Relaxed structures from a DFT study of CO2 adsorbed on TiN(111), with a full layer of NH in the places of the next N

They can include metastable forms and reference structures, such as a clean host or a free molecule. Learned potentials proposed many of the starting structures, and made any amorphous part.

A slab (CH12N48O14Ti48), relaxed in vdW-DF2 with the first 48 atoms held:
123
Lattice="10.6041 0 0 -5.3021 9.1834 0 0 0 27.6696" pbc="T T F"
O 1.768 0 5.124
O 7.069 0 5.124
O -0.883 1.531 5.124
O 4.418 1.531 5.124
O 1.768 3.061 5.124
O 7.069 3.061 5.124
O -0.883 4.592 5.124
O 4.418 4.592 5.124
O -3.535 6.122 5.124
O 1.768 6.122 5.124
O -0.883 7.653 5.124
O 4.418 7.653 5.124
Ti 3.534 0 6.098
Ti 8.837 0 6.098
Ti 0.883 1.531 6.098
Ti 6.186 1.531 6.098
Ti -1.768 3.061 6.098
Ti 3.534 3.061 6.098
Ti 0.883 4.592 6.098
Ti 6.186 4.592 6.098
Ti -1.768 6.122 6.098
Ti 3.534 6.122 6.098
Ti -4.418 7.653 6.098
Ti 0.883 7.653 6.098
N 0 0 7.348
N 5.302 0 7.348
N 2.651 1.531 7.348
N 7.953 1.531 7.348
N 0 3.061 7.348
N 5.302 3.061 7.348
N -2.651 4.592 7.348
N 2.651 4.592 7.348
N 0 6.122 7.348
N 5.302 6.122 7.348
N -2.651 7.653 7.348
N 2.651 7.653 7.348
Ti 1.768 0 8.597
Ti 7.069 0 8.597
Ti -0.883 1.531 8.597
Ti 4.418 1.531 8.597
Ti 1.768 3.061 8.597
Ti 7.069 3.061 8.597
Ti -0.883 4.592 8.597
Ti 4.418 4.592 8.597
Ti -3.535 6.122 8.597
Ti 1.768 6.122 8.597
Ti -0.883 7.653 8.597
Ti 4.418 7.653 8.597
N 3.536 0.003 9.846
N 8.836 0.001 9.848
N 0.884 1.532 9.848
N 6.187 1.532 9.848
N -1.767 3.06 9.848
N 3.535 3.063 9.848
N 0.885 4.591 9.848
N 6.185 4.591 9.848
N -1.766 6.12 9.847
N 3.534 6.122 9.849
N 0.885 7.654 9.848
N 6.183 7.653 9.847
Ti -0.003 0.006 11.1
Ti 5.31 0.001 11.1
Ti 2.649 1.539 11.099
Ti 7.956 1.532 11.11
Ti -0.001 3.065 11.102
Ti 5.3 3.06 11.104
Ti 2.651 4.592 11.11
Ti 7.95 4.585 11.099
Ti 0.01 6.125 11.099
Ti 5.301 6.119 11.1
Ti -2.651 7.655 11.091
Ti 2.654 7.655 11.104
N 1.765 0.005 12.331
N -0.893 4.607 12.349
N 7.065 6.117 12.331
N -0.878 7.654 12.331
N -0.884 1.534 12.35
N 4.409 1.515 12.353
N 1.766 3.064 12.35
N 7.068 3.059 12.351
N 4.418 4.589 12.35
N 1.77 6.124 12.351
N 4.438 7.654 12.352
N 1.771 9.182 12.351
Ti 3.536 0.003 13.618
Ti 8.839 0.005 13.62
Ti 0.885 1.535 13.608
Ti 6.191 1.534 13.613
Ti -1.768 3.064 13.622
Ti 3.535 3.065 13.622
Ti 0.887 4.596 13.621
Ti 6.189 4.594 13.616
Ti -1.768 6.131 13.608
Ti 3.535 6.122 13.612
Ti -4.412 7.657 13.625
Ti 0.887 7.655 13.617
O -2.651 7.651 14.571
N 2.653 1.516 14.693
N 7.954 1.531 14.702
N 0 3.062 14.697
N 5.302 3.061 14.697
N -2.648 4.607 14.689
N 2.652 4.592 14.702
N -0.014 6.127 14.69
N 5.315 6.132 14.696
N 2.652 7.653 14.697
N -5.29 9.175 14.693
N -0.014 9.177 14.695
H 5.276 0.001 15.715
H 2.642 1.47 15.711
H 7.952 1.527 15.721
H 0.004 3.047 15.717
H 5.303 3.057 15.717
H 2.647 4.589 15.721
H -2.623 4.673 15.707
H -0.089 6.132 15.707
H 5.306 6.139 15.716
H 2.651 7.645 15.717
H -5.256 9.159 15.712
O -3.2 8.656 17.455
N -2.057 6.555 17.593
C -2.642 7.63 17.581
H -1.805 6.085 18.451
